Relaxed crystal structures

MgNi3In2 (P6/mmm), relaxed in r2SCAN:
{"group": "P6/mmm", "cell": {"a": 5.193, "c": 4.281}, "sites": [["Mg", "1a", 0, 0, 0], ["Ni", "3f", 0.5, 0, 0], ["In", "2d", "1/3", "2/3", 0.5]]}

MgNi2Be3 (P6/mmm), relaxed in r2SCAN:
{"group": "P6/mmm", "cell": {"a": 4.558, "c": 3.575}, "sites": [["Mg", "1a", 0, 0, 0], ["Ni", "2c", "1/3", "2/3", 0], ["Be", "3g", 0.5, 0, 0.5]]}

MgNi4Be3 (P4/mmm), relaxed in r2SCAN:
{"group": "P4/mmm", "cell": {"a": 2.606, "c": 11.61}, "sites": [["Mg", "1a", 0, 0, 0], ["Ni", "2h", 0.5, 0.5, 0.1663], ["Be", "2g", 0, 0, 0.2735], ["Ni", "2h", 0.5, 0.5, 0.3888], ["Be", "1b", 0, 0, 0.5]]}

MgNi3Be2 (P4/mmm), relaxed in r2SCAN:
{"group": "P4/mmm", "cell": {"a": 2.624, "c": 8.939}, "sites": [["Mg", "1a", 0, 0, 0], ["Ni", "2h", 0.5, 0.5, 0.2135], ["Be", "2g", 0, 0, 0.353], ["Ni", "1d", 0.5, 0.5, 0.5]]}

MgNi (P4/mmm), relaxed in r2SCAN:
{"group": "P4/mmm", "cell": {"a": 2.937, "c": 3.169}, "sites": [["Mg", "1a", 0, 0, 0], ["Ni", "1d", 0.5, 0.5, 0.5]]}

MgNi2Be4 (I4/mmm), relaxed in r2SCAN:
{"group": "I4/mmm", "cell": {"a": 5.514, "c": 4.647}, "sites": [["Mg", "2a", 0, 0, 0], ["Ni", "4d", 0, 0.5, 0.25], ["Be", "8h", 0.3089, 0.3089, 0]]}
